Relaxed structures from a DFT study of these cases:
- HfI4 adsorbed on a full inhibitor layer of butylphosphonic acid (bound by BuPO3H2 + OH* → PC4H10O3* + H2O; 3.3 per nm²) on amorphous HfO2 with 6.7 OH per nm²
- the reaction [C4H10O3P]H* + HfI4 → [C4H10O3P]HfI3* + HI at a full inhibitor layer of butylphosphonic acid (bound by BuPO3H2 + OH* → PC4H10O3* + H2O; 3.3 per nm²) on amorphous HfO2 with 6.7 OH per nm²
- the reaction O-H* + HfI4 → O-HfI3* + HI at a full inhibitor layer of butylphosphonic acid (bound by BuPO3H2 + OH* → PC4H10O3* + H2O; 3.3 per nm²) on amorphous HfO2 with 6.7 OH per nm²
- HfI4 adsorbed on a full inhibitor layer of butylphosphonic acid (bound by BuPO3H2 + OH* → PC4H10O3* + H2O; 3.3 per nm²), less one molecule per cell, on amorphous HfO2 with 6.7 OH per nm²
- the reaction [C4H9O3P]H* + HfI4 → [C4H9O3P]HfI3* + HI at a full inhibitor layer of butylphosphonic acid (bound by BuPO3H2 + OH* → PC4H10O3* + H2O; 3.3 per nm²), less one molecule per cell, on amorphous HfO2 with 6.7 OH per nm²
- the reaction O-H* + HfI4 → O-HfI3* + HI at a full inhibitor layer of butylphosphonic acid (bound by BuPO3H2 + OH* → PC4H10O3* + H2O; 3.3 per nm²), less one molecule per cell, on amorphous HfO2 with 6.7 OH per nm²

They can include metastable forms and reference structures, such as a clean host or a free molecule. Learned potentials proposed many of the starting structures, and made any amorphous part.

A slab (C16H50Hf28O71P4), relaxed in r2SCAN+rVV10 with the first 49 atoms held:
169
Lattice="11.0452 0 0 -0.3012 10.8186 0 0 0 32.5" pbc="T T F"
H 3.936 6.808 6
O 4.147 7.473 6.655
H 0.503 1.544 7.021
H 2.618 3.776 7.005
O 1.034 0.885 7.479
O 1.971 3.436 7.627
H 6.892 8.544 7.691
O 1.544 9.102 7.869
O 9.528 8.735 8.066
Hf 3.057 7.979 8.209
H 4.377 10.627 8.22
O 2.018 6.307 8.3
O 4.565 9.685 8.312
O 6.901 8.257 8.61
Hf -0.088 9.996 8.559
O 10.165 4.413 8.75
Hf 2.333 1.742 8.914
O 4.261 1.958 8.916
Hf 1.026 4.792 8.981
H 6.879 6.044 8.958
O 9.872 0.572 9.287
O 6.962 5.309 9.578
O 7.571 2.533 9.751
Hf 8.725 8.243 9.782
O 1.72 0.124 9.932
Hf 5.617 9.168 10.042
O 1.548 3.061 10.13
Hf 8.717 4.309 10.109
O 3.958 7.954 10.117
Hf 5.618 2.347 10.356
O 9.403 6.454 10.389
O 10.53 9.066 10.431
O 5.564 0.263 10.567
Hf 8.797 1.012 10.78
O 7.66 9.826 10.836
O 0.983 5.385 10.872
O 5.046 4.194 10.951
O 6.887 7.56 10.973
O 9.74 2.813 11.216
Hf 6.206 5.764 11.69
O 1.466 8.172 11.661
Hf 0.733 10.249 11.7
Hf -0.152 6.857 11.828
Hf 0.517 3.438 11.92
O 7.726 4.499 11.956
O 4.279 2.079 12.061
O 6.846 1.814 12.203
Hf 3.387 7.977 12.179
O 5.192 9.052 12.168
O 9.941 0.152 12.267
O 0.98 1.449 12.309
O 4.202 6.094 12.368
O 10.356 5.022 12.648
O 2.816 10.145 12.574
Hf 5.153 0.304 12.671
Hf 7.394 8.704 12.729
Hf 4.016 4.008 12.763
O 9.407 8.077 12.761
O 2.132 3.757 13.186
O 6.744 6.882 13.398
O 6.685 10.456 13.502
Hf 7.443 3.094 13.649
O 0.44 9.872 13.692
O 0.373 6.872 13.939
Hf 10.819 1.051 13.957
O 5.616 4.075 13.969
O 8.875 1.749 14.222
O -0.003 3.112 14.204
O 3.088 8.037 14.237
O 8.208 4.867 14.497
O 4.399 0.262 14.564
Hf 10.213 5.063 14.684
Hf 10.176 8.547 14.72
Hf 2.253 10.078 14.719
O 7.968 8.748 14.794
O 1.629 1.109 15.026
O 3.251 5.094 15.04
H 4.743 6.996 14.975
Hf 7.938 0.147 15.137
O 6.579 1.805 15.14
Hf 1.858 3.311 15.264
Hf 7.409 6.659 15.315
Hf 1.932 6.808 15.406
O 9.669 10.519 15.406
O 5.318 6.58 15.635
O 3.773 2.724 15.717
O 9.495 6.809 15.708
O 0.884 5.087 15.796
O 0.956 8.617 15.798
Hf 4.946 4.494 16.062
Hf 4.996 1.174 16.311
O 9.589 3.904 16.497
H 10.111 0.814 16.737
O 6.89 5.131 16.68
O 3.245 10.13 16.693
O 6.307 10.559 16.691
H 7.548 4.433 16.813
H 6.3 9.633 16.99
O 0.772 2.791 17.083
O 7.279 7.88 17.199
O 9.654 1.484 17.304
O 5.756 2.873 17.332
O 2.613 6.977 17.332
P 10.329 2.937 17.396
H 9.47 6.637 17.402
H 1.31 0.729 17.836
O 4.058 4.962 17.85
H 0.845 9.812 18.115
H 5.392 2.964 18.22
P 3.055 10.497 18.195
O 4.178 0.969 18.3
P 3.412 6.236 18.413
O 9.201 6.684 18.364
P 7.884 7.526 18.538
C 1.314 10.728 18.495
H 8.071 4.306 18.773
H 8.945 9.623 18.797
H 7.986 2.572 18.999
O 4.46 7.172 19.019
H 3.982 8.498 19.038
C 9.991 3.384 19.094
H 1.523 5.066 19.17
O 3.575 9.458 19.195
H 6.497 10.085 19.235
H 10.47 4.348 19.285
H 5.946 6.838 19.263
C 8.483 3.48 19.354
O 6.942 6.69 19.445
C 8.346 8.985 19.458
H 10.462 2.641 19.746
C 2.254 5.709 19.673
H 1.085 7.522 19.662
H 1.714 2.286 19.826
C 1.214 0.196 19.942
H 0.121 0.296 19.971
C 7.157 9.752 20.04
H 8.474 0.817 20.208
H 9.01 8.633 20.254
H 6.163 4.52 20.443
H 2.804 5.077 20.379
C 1.575 6.87 20.396
C 1.848 1.455 20.528
H 2.929 1.314 20.613
H 1.16 10.153 20.572
H 6.179 2.775 20.716
H 6.569 9.079 20.672
C 8.133 3.711 20.818
C 7.894 0.149 20.854
H 10.764 5.914 20.899
H 2.338 7.481 20.89
C 6.624 3.723 21.03
H 6.996 0.704 21.141
H 8.56 4.666 21.145
H 8.594 2.934 21.438
C 0.546 6.406 21.42
H 10.665 8.351 21.615
H 0.186 1.989 21.823
C 1.263 1.807 21.888
H 9.375 10.209 21.859
H 6.364 3.883 22.079
H 0.995 5.649 22.074
C 8.397 10.629 22.102
H 1.726 2.703 22.306
C 0.014 7.56 22.257
H 1.411 0.991 22.601
H 8.876 0.701 22.708
H 7.868 9.903 22.725
H 10.258 7.244 22.928
H 0.807 8.004 22.864

A slab (C16H50Hf29I4O71P4), relaxed in r2SCAN+rVV10 with the first 49 atoms held:
174
Lattice="11.0452 0 0 -0.3012 10.8186 0 0 0 32.5" pbc="T T F"
H 3.936 6.808 6
O 4.147 7.473 6.655
H 0.503 1.544 7.021
H 2.618 3.776 7.005
O 1.034 0.885 7.479
O 1.971 3.436 7.627
H 6.892 8.544 7.691
O 1.544 9.102 7.869
O 9.528 8.735 8.066
Hf 3.057 7.979 8.209
H 4.377 10.627 8.22
O 2.018 6.307 8.3
O 4.565 9.685 8.312
O 6.901 8.257 8.61
Hf -0.088 9.996 8.559
O 10.165 4.413 8.75
Hf 2.333 1.742 8.914
O 4.261 1.958 8.916
Hf 1.026 4.792 8.981
H 6.879 6.044 8.958
O 9.872 0.572 9.287
O 6.962 5.309 9.578
O 7.571 2.533 9.751
Hf 8.725 8.243 9.782
O 1.72 0.124 9.932
Hf 5.617 9.168 10.042
O 1.548 3.061 10.13
Hf 8.717 4.309 10.109
O 3.958 7.954 10.117
Hf 5.618 2.347 10.356
O 9.403 6.454 10.389
O 10.53 9.066 10.431
O 5.564 0.263 10.567
Hf 8.797 1.012 10.78
O 7.66 9.826 10.836
O 0.983 5.385 10.872
O 5.046 4.194 10.951
O 6.887 7.56 10.973
O 9.74 2.813 11.216
Hf 6.206 5.764 11.69
O 1.466 8.172 11.661
Hf 0.733 10.249 11.7
Hf -0.152 6.857 11.828
Hf 0.517 3.438 11.92
O 7.726 4.499 11.956
O 4.279 2.079 12.061
O 6.846 1.814 12.203
Hf 3.387 7.977 12.179
O 5.192 9.052 12.168
O 9.938 0.155 12.269
O 0.963 1.456 12.298
O 4.216 6.1 12.364
O 10.337 5.036 12.648
O 2.807 10.148 12.557
Hf 5.179 0.309 12.665
Hf 7.397 8.672 12.746
Hf 4.022 4.012 12.779
O 9.412 8.085 12.771
O 2.127 3.749 13.154
O 6.805 6.829 13.43
O 6.714 10.443 13.483
Hf 7.46 3.087 13.652
O 0.429 9.869 13.685
O 0.413 6.862 13.917
Hf 10.809 1.049 13.957
O 5.641 4.095 13.987
O 8.874 1.735 14.226
O -0.029 3.127 14.209
O 3.112 8.055 14.235
O 4.419 0.216 14.544
O 8.266 4.751 14.647
Hf 10.26 5.1 14.664
Hf 10.17 8.557 14.731
Hf 2.248 10.093 14.688
O 7.945 8.734 14.837
O 1.656 1.12 14.938
O 3.262 5.125 14.923
H 4.769 7.065 15.029
Hf 7.94 0.118 15.136
O 6.578 1.771 15.093
Hf 1.865 3.296 15.215
Hf 7.455 6.622 15.386
Hf 1.946 6.825 15.369
O 9.668 10.513 15.414
O 3.797 2.726 15.573
O 9.512 6.805 15.611
O 5.326 6.609 15.678
O 0.913 5.082 15.792
O 0.964 8.612 15.787
Hf 4.896 4.528 16.021
Hf 5.005 1.206 16.251
O 3.127 10.266 16.672
O 6.274 10.551 16.659
O 6.814 5.134 16.756
H 10.061 0.863 16.869
O 0.779 2.66 16.907
H 7.378 4.374 16.954
O 9.7 4.113 17.115
H 6.222 9.675 17.069
O 5.715 2.92 17.234
O 9.559 1.606 17.27
O 2.697 7.005 17.3
O 7.462 7.703 17.327
P 10.472 2.898 17.575
O 3.602 4.694 17.69
H 9.169 5.482 18.025
H 5.532 3.001 18.181
P 3.216 10.495 18.189
O 4.378 0.925 18.314
P 3.036 5.952 18.346
H 1.519 0.788 18.479
H 1.011 9.852 18.537
H 0.769 5.367 18.716
O 9.09 6.217 18.688
P 7.997 7.336 18.691
H 7.762 10.418 18.653
H 9.702 8.969 18.848
O 3.929 9.229 18.765
C 1.611 10.685 18.921
C 10.909 2.793 19.316
O 4.123 6.461 19.342
H 0.883 3.18 19.351
C 1.593 5.683 19.362
H -0.036 1.716 19.479
H 0.811 7.696 19.472
C 8.822 8.722 19.453
C 7.907 9.938 19.623
O 6.881 6.938 19.689
H 4.172 9.254 19.72
H 6.919 9.617 19.967
H 1.833 4.875 20.06
C 1.238 6.952 20.152
H 9.793 0.382 20.306
H 10.023 4.468 20.346
H 9.06 3.016 20.4
C 10.085 3.382 20.443
H 9.185 8.361 20.42
H 8.192 1.067 20.498
C 1.616 10.729 20.454
C 8.767 0.143 20.605
I 6.289 3.649 20.58
H 2.155 7.387 20.561
H 2.466 1.989 20.663
H 0.88 0.013 20.794
H 3.811 0.894 20.797
Hf 5.367 6.284 20.817
H 1.953 9.761 20.84
H 10.327 6.489 20.94
C 2.761 1.019 21.077
C 0.289 6.687 21.318
H 10.799 1.896 21.803
C 10.723 2.989 21.772
H 0.711 3.357 21.806
H 0.616 5.78 21.835
H -0.025 8.776 21.84
I 4.832 8.848 21.971
C 8.44 10.526 22.064
H 8.95 9.572 22.218
C 0.279 7.838 22.312
H 7.412 10.415 22.413
C 2.642 1.033 22.594
H 9.233 0.443 22.704
I 3.54 5.247 22.735
H 1.277 7.988 22.731
H 1.61 1.199 22.91
H 2.968 0.081 23.018
H 3.255 1.826 23.025
H 8.921 3.171 22.966
C 9.971 3.478 22.997
H 10.006 4.567 23.061
I 7.6 6.301 23.119
H 10.64 7.645 23.141
H 7.274 7.781 23.698
H 10.41 3.085 23.916

A slab (C16H49Hf29I3O71P4), relaxed in r2SCAN+rVV10 with the first 49 atoms held:
172
Lattice="11.0452 0 0 -0.3012 10.8186 0 0 0 32.5" pbc="T T F"
H 3.936 6.808 6
O 4.147 7.473 6.655
H 0.503 1.544 7.021
H 2.618 3.776 7.005
O 1.034 0.885 7.479
O 1.971 3.436 7.627
H 6.892 8.544 7.691
O 1.544 9.102 7.869
O 9.528 8.735 8.066
Hf 3.057 7.979 8.209
H 4.377 10.627 8.22
O 2.018 6.307 8.3
O 4.565 9.685 8.312
O 6.901 8.257 8.61
Hf -0.088 9.996 8.559
O 10.165 4.413 8.75
Hf 2.333 1.742 8.914
O 4.261 1.958 8.916
Hf 1.026 4.792 8.981
H 6.879 6.044 8.958
O 9.872 0.572 9.287
O 6.962 5.309 9.578
O 7.571 2.533 9.751
Hf 8.725 8.243 9.782
O 1.72 0.124 9.932
Hf 5.617 9.168 10.042
O 1.548 3.061 10.13
Hf 8.717 4.309 10.109
O 3.958 7.954 10.117
Hf 5.618 2.347 10.356
O 9.403 6.454 10.389
O 10.53 9.066 10.431
O 5.564 0.263 10.567
Hf 8.797 1.012 10.78
O 7.66 9.826 10.836
O 0.983 5.385 10.872
O 5.046 4.194 10.951
O 6.887 7.56 10.973
O 9.74 2.813 11.216
Hf 6.206 5.764 11.69
O 1.466 8.172 11.661
Hf 0.733 10.249 11.7
Hf -0.152 6.857 11.828
Hf 0.517 3.438 11.92
O 7.726 4.499 11.956
O 4.279 2.079 12.061
O 6.846 1.814 12.203
Hf 3.387 7.977 12.179
O 5.192 9.052 12.168
O 9.941 0.154 12.267
O 0.964 1.457 12.299
O 4.216 6.101 12.362
O 2.808 10.151 12.561
Hf 5.17 0.306 12.667
O 10.34 5.033 12.652
Hf 7.396 8.671 12.744
Hf 4.021 4.014 12.781
O 9.411 8.087 12.769
O 2.127 3.746 13.149
O 6.804 6.829 13.43
O 6.712 10.442 13.478
Hf 7.461 3.086 13.649
O 0.433 9.872 13.686
O 0.414 6.864 13.909
Hf 10.811 1.049 13.958
O 5.644 4.096 13.987
O 8.876 1.735 14.222
O -0.023 3.123 14.223
O 3.12 8.06 14.233
O 4.42 0.202 14.559
O 8.267 4.748 14.648
Hf 10.262 5.093 14.668
Hf 10.17 8.558 14.727
Hf 2.246 10.095 14.703
O 7.945 8.733 14.837
O 1.654 1.119 14.949
O 3.269 5.122 14.904
H 4.772 7.072 15.04
Hf 7.943 0.114 15.128
O 6.582 1.769 15.095
Hf 1.876 3.298 15.219
Hf 1.947 6.827 15.348
Hf 7.459 6.62 15.385
O 9.668 10.513 15.411
O 3.807 2.721 15.564
O 9.515 6.804 15.599
O 5.329 6.61 15.684
O 0.924 5.086 15.783
O 0.966 8.611 15.779
Hf 4.898 4.527 16.014
Hf 5.016 1.204 16.257
O 6.273 10.542 16.644
O 3.106 10.277 16.714
O 6.817 5.128 16.752
H 10.12 0.877 16.877
O 0.84 2.685 16.944
H 7.379 4.364 16.942
O 9.74 4.115 17.082
H 6.238 9.677 17.075
O 5.707 2.931 17.234
O 9.624 1.621 17.28
O 2.704 7.027 17.27
O 7.483 7.681 17.338
P 10.521 2.92 17.586
O 3.557 4.692 17.66
H 9.276 5.457 17.958
H 5.581 3.007 18.192
P 3.237 10.513 18.226
O 4.455 0.903 18.33
P 3.025 5.967 18.311
H 8.101 10.251 18.3
H 1.604 0.908 18.569
O 9.228 6.238 18.577
H 0.754 5.455 18.742
P 8.049 7.257 18.675
H 1.004 9.987 18.656
O 3.903 9.226 18.822
C 1.664 10.79 19.004
H 9.808 8.746 19.164
C 10.913 2.882 19.343
O 4.147 6.464 19.275
C 8.026 9.955 19.347
H 0.885 3.276 19.388
C 1.601 5.76 19.363
H 0.919 7.809 19.422
C 8.782 8.642 19.532
H -0.037 1.817 19.566
O 6.974 6.684 19.633
H 6.96 9.826 19.564
H 4.255 9.28 19.736
H 8.559 1.205 19.802
H 9.99 0.234 20.092
H 1.828 4.963 20.076
C 1.286 7.057 20.128
C 8.9 0.252 20.212
H 9.943 4.606 20.201
H 9.033 3.131 20.369
C 10.044 3.538 20.4
C 2.035 0.032 20.535
I 6.223 3.5 20.636
H 2.209 7.454 20.563
H 8.843 8.362 20.587
H 2.676 2.09 20.683
Hf 5.382 6.158 20.712
H 3.98 0.942 20.794
H 10.358 6.567 20.831
H 1.019 0.185 20.916
H 2.046 9.875 20.921
C 2.945 1.114 21.106
C 0.283 6.837 21.254
H -0.172 8.934 21.623
C 8.549 0.184 21.691
H 7.481 0.349 21.843
C 10.641 3.321 21.788
H 0.601 3.759 21.828
H 0.614 5.981 21.849
H 10.786 2.246 21.948
I 5.369 8.672 21.962
H 8.499 10.036 22.133
C 0.147 8.043 22.17
H 9.083 0.952 22.252
C 2.878 1.162 22.625
I 3.584 5.329 22.724
H 1.101 8.272 22.652
H 9.61 4.965 22.753
H 8.794 3.414 22.917
C 9.774 3.894 22.899
H 1.867 1.397 22.969
H 3.549 1.924 23.021
H 10.459 7.858 22.959
H 3.162 0.199 23.057
H 10.238 3.758 23.877

A slab (C12H41Hf29I4O69P3), relaxed in r2SCAN+rVV10 with the first 49 atoms held:
158
Lattice="11.0452 0 0 -0.3012 10.8186 0 0 0 32.5" pbc="T T F"
H 3.936 6.808 6
O 4.147 7.473 6.655
H 0.503 1.544 7.021
H 2.618 3.776 7.005
O 1.034 0.885 7.479
O 1.971 3.436 7.627
H 6.892 8.544 7.691
O 1.544 9.102 7.869
O 9.528 8.735 8.066
Hf 3.057 7.979 8.209
H 4.377 10.627 8.22
O 2.018 6.307 8.3
O 4.565 9.685 8.312
O 6.901 8.257 8.61
Hf -0.088 9.996 8.559
O 10.165 4.413 8.75
Hf 2.333 1.742 8.914
O 4.261 1.958 8.916
Hf 1.026 4.792 8.981
H 6.879 6.044 8.958
O 9.872 0.572 9.287
O 6.962 5.309 9.578
O 7.571 2.533 9.751
Hf 8.725 8.243 9.782
O 1.72 0.124 9.932
Hf 5.617 9.168 10.042
O 1.548 3.061 10.13
Hf 8.717 4.309 10.109
O 3.958 7.954 10.117
Hf 5.618 2.347 10.356
O 9.403 6.454 10.389
O 10.53 9.066 10.431
O 5.564 0.263 10.567
Hf 8.797 1.012 10.78
O 7.66 9.826 10.836
O 0.983 5.385 10.872
O 5.046 4.194 10.951
O 6.887 7.56 10.973
O 9.74 2.813 11.216
Hf 6.206 5.764 11.69
O 1.466 8.172 11.661
Hf 0.733 10.249 11.7
Hf -0.152 6.857 11.828
Hf 0.517 3.438 11.92
O 7.726 4.499 11.956
O 4.279 2.079 12.061
O 6.846 1.814 12.203
Hf 3.387 7.977 12.179
O 5.192 9.052 12.168
O 9.94 0.154 12.265
O 0.973 1.452 12.306
O 4.205 6.097 12.365
O 2.816 10.152 12.566
Hf 5.164 0.308 12.673
O 10.365 5.03 12.67
Hf 7.393 8.7 12.738
Hf 4.019 4.015 12.769
O 9.404 8.079 12.765
O 2.133 3.754 13.17
O 6.76 6.86 13.399
O 6.694 10.453 13.51
Hf 7.445 3.078 13.653
O 0.437 9.87 13.687
O 0.405 6.878 13.933
Hf 10.814 1.05 13.956
O 5.631 4.092 13.977
O 8.869 1.736 14.232
O -0.004 3.115 14.217
O 3.113 8.051 14.232
O 8.234 4.813 14.53
O 4.416 0.239 14.568
Hf 10.243 5.073 14.716
Hf 10.171 8.541 14.721
Hf 2.251 10.094 14.695
O 7.95 8.734 14.819
O 1.641 1.114 14.988
O 3.28 5.099 14.989
O 6.553 1.795 15.119
H 4.766 7.042 15.053
Hf 7.934 0.142 15.157
Hf 1.872 3.313 15.24
Hf 7.46 6.6 15.287
Hf 1.957 6.835 15.387
O 9.666 10.503 15.394
O 9.484 6.815 15.645
O 3.787 2.722 15.671
O 5.348 6.591 15.683
O 0.932 5.108 15.809
O 0.967 8.611 15.798
Hf 4.945 4.482 16.041
Hf 4.974 1.179 16.321
O 9.641 3.971 16.607
H 10.143 0.811 16.724
O 6.867 5.14 16.721
O 3.147 10.226 16.674
O 6.311 10.641 16.741
H 7.516 4.458 16.948
O 0.812 2.757 17.006
O 9.652 1.516 17.207
O 2.886 7.118 17.242
O 7.135 7.816 17.241
O 5.725 2.88 17.326
H 6.393 9.879 17.332
P 10.389 2.925 17.402
H 6.27 7.471 17.52
O 3.878 4.878 17.8
H 0.666 10.023 17.8
H 7.751 7.605 17.973
H 1.167 0.921 18.166
H 5.453 2.998 18.247
P 2.886 10.579 18.164
O 4.07 0.993 18.33
P 3.398 6.215 18.353
C 1.141 10.733 18.489
H 1.193 5.754 18.933
O 4.635 6.872 19.094
O 3.316 9.416 19.116
C 10.3 3.223 19.17
H 10.038 4.276 19.303
H 4.256 9.467 19.418
H 0.275 3.097 19.544
C 2.068 6.039 19.531
H 8.314 2.478 19.607
H 9.577 1.282 19.774
H 1.88 7.058 19.89
C 0.746 10.449 19.941
C 9.34 2.333 19.962
H 10.701 10.511 20.018
I 8.733 6.708 20.16
H 1.009 9.417 20.188
I 6.433 9.677 20.221
H 2.358 4.054 20.322
Hf 5.939 6.862 20.576
H 1.382 1.598 20.743
C 2.283 5.081 20.696
H 2.778 0.549 20.848
I 5.937 4.113 20.833
C 1.688 0.567 20.958
H 3.239 5.288 21.178
H 0.216 4.961 21.306
C 9.418 2.614 21.458
H 9.09 3.641 21.651
H 10.465 2.561 21.777
C 1.189 5.193 21.75
H 7.535 1.677 21.991
H 8.927 0.611 22.129
H 1.128 6.234 22.088
C 8.588 1.639 22.279
C 1.317 0.196 22.386
H 0.235 0.233 22.536
H 1.555 3.241 22.619
H 1.349 10 22.618
C 1.458 4.282 22.939
I 4.745 7.343 22.958
H 1.779 0.868 23.11
H 8.65 1.862 23.345
H 2.389 4.559 23.437
H 0.652 4.331 23.672

A slab (C12H41Hf29I4O69P3), relaxed in r2SCAN+rVV10 with the first 49 atoms held:
158
Lattice="11.0452 0 0 -0.3012 10.8186 0 0 0 32.5" pbc="T T F"
H 3.936 6.808 6
O 4.147 7.473 6.655
H 0.503 1.544 7.021
H 2.618 3.776 7.005
O 1.034 0.885 7.479
O 1.971 3.436 7.627
H 6.892 8.544 7.691
O 1.544 9.102 7.869
O 9.528 8.735 8.066
Hf 3.057 7.979 8.209
H 4.377 10.627 8.22
O 2.018 6.307 8.3
O 4.565 9.685 8.312
O 6.901 8.257 8.61
Hf -0.088 9.996 8.559
O 10.165 4.413 8.75
Hf 2.333 1.742 8.914
O 4.261 1.958 8.916
Hf 1.026 4.792 8.981
H 6.879 6.044 8.958
O 9.872 0.572 9.287
O 6.962 5.309 9.578
O 7.571 2.533 9.751
Hf 8.725 8.243 9.782
O 1.72 0.124 9.932
Hf 5.617 9.168 10.042
O 1.548 3.061 10.13
Hf 8.717 4.309 10.109
O 3.958 7.954 10.117
Hf 5.618 2.347 10.356
O 9.403 6.454 10.389
O 10.53 9.066 10.431
O 5.564 0.263 10.567
Hf 8.797 1.012 10.78
O 7.66 9.826 10.836
O 0.983 5.385 10.872
O 5.046 4.194 10.951
O 6.887 7.56 10.973
O 9.74 2.813 11.216
Hf 6.206 5.764 11.69
O 1.466 8.172 11.661
Hf 0.733 10.249 11.7
Hf -0.152 6.857 11.828
Hf 0.517 3.438 11.92
O 7.726 4.499 11.956
O 4.279 2.079 12.061
O 6.846 1.814 12.203
Hf 3.387 7.977 12.179
O 5.192 9.052 12.168
O 9.957 0.153 12.251
O 0.986 1.457 12.314
O 4.201 6.096 12.369
O 2.82 10.147 12.566
Hf 5.173 0.31 12.671
O 10.365 5.028 12.664
Hf 7.393 8.705 12.737
Hf 4.011 4.006 12.761
O 9.405 8.08 12.765
O 2.126 3.764 13.192
O 6.753 6.87 13.393
O 6.695 10.458 13.513
Hf 7.448 3.088 13.649
O 0.448 9.87 13.686
O 0.404 6.876 13.945
Hf 10.82 1.052 13.955
O 5.62 4.09 13.959
O 8.872 1.739 14.201
O -0.008 3.116 14.233
O 3.098 8.041 14.243
O 8.22 4.839 14.505
O 4.41 0.259 14.555
Hf 10.227 5.086 14.709
Hf 10.174 8.535 14.72
Hf 2.257 10.089 14.688
O 7.945 8.74 14.819
O 1.621 1.115 15.031
O 3.255 5.095 15.043
H 4.736 6.997 14.981
O 6.564 1.812 15.122
Hf 7.944 0.159 15.157
Hf 1.852 3.319 15.27
Hf 7.441 6.629 15.286
Hf 1.952 6.829 15.438
O 9.671 10.491 15.365
O 5.315 6.577 15.635
O 9.468 6.823 15.65
O 3.775 2.72 15.679
O 0.903 5.112 15.821
O 0.972 8.616 15.809
Hf 4.952 4.472 16.034
Hf 4.981 1.176 16.314
O 9.583 3.978 16.562
H 10.18 0.801 16.678
O 6.872 5.151 16.688
O 3.193 10.202 16.654
O 6.315 10.635 16.733
H 7.551 4.489 16.886
O 9.622 1.501 17.086
O 0.751 2.82 17.096
O 6.912 7.896 17.205
H 6.354 9.766 17.165
O 5.741 2.863 17.321
P 10.298 2.931 17.382
O 2.793 6.999 17.362
H 6.033 7.509 17.356
H 0.686 10.031 17.644
O 4.035 4.871 17.844
H 1.17 0.953 17.927
H 7.43 7.64 18.009
P 2.858 10.598 18.116
H 5.411 2.972 18.221
O 4.008 1.034 18.295
C 1.103 10.782 18.326
P 3.389 6.113 18.452
H 8.027 2.066 18.818
H 7.873 3.811 18.811
H 1.372 5.079 18.976
O 3.341 9.397 18.984
C 9.89 3.13 19.114
C 8.375 2.978 19.311
O 4.508 6.849 19.279
H 10.23 4.112 19.457
C 2.117 5.6 19.588
H 10.438 2.368 19.679
C 0.55 10.595 19.738
H 10.507 10.717 19.682
H 3.101 9.371 19.941
H 1.644 6.505 19.985
I 8.093 6.625 20.002
H 0.711 9.562 20.07
H 5.965 2.134 20.27
H 3.015 3.771 20.314
H 1.364 1.763 20.398
H 6.007 3.901 20.412
C 2.638 4.716 20.721
I 6.4 10.051 20.657
C 1.41 0.736 20.781
C 6.395 2.968 20.834
C 7.917 2.952 20.763
Hf 5.5 7.487 20.881
H 2.476 0.534 20.95
H 3.494 5.203 21.203
H 8.309 2.056 21.258
H 8.32 3.814 21.305
H 0.793 3.821 21.395
C 1.593 4.451 21.799
H 6.03 2.897 21.859
H 10.644 0.892 21.958
C 0.649 0.618 22.093
H 1.126 5.4 22.084
I 3.091 8.373 22.125
H 0.372 10.408 22.46
H 2.745 2.882 22.759
H 1.067 1.259 22.868
C 2.218 3.801 23.026
I 5.97 6.033 23.149
H 2.945 4.475 23.484
H 1.466 3.555 23.777
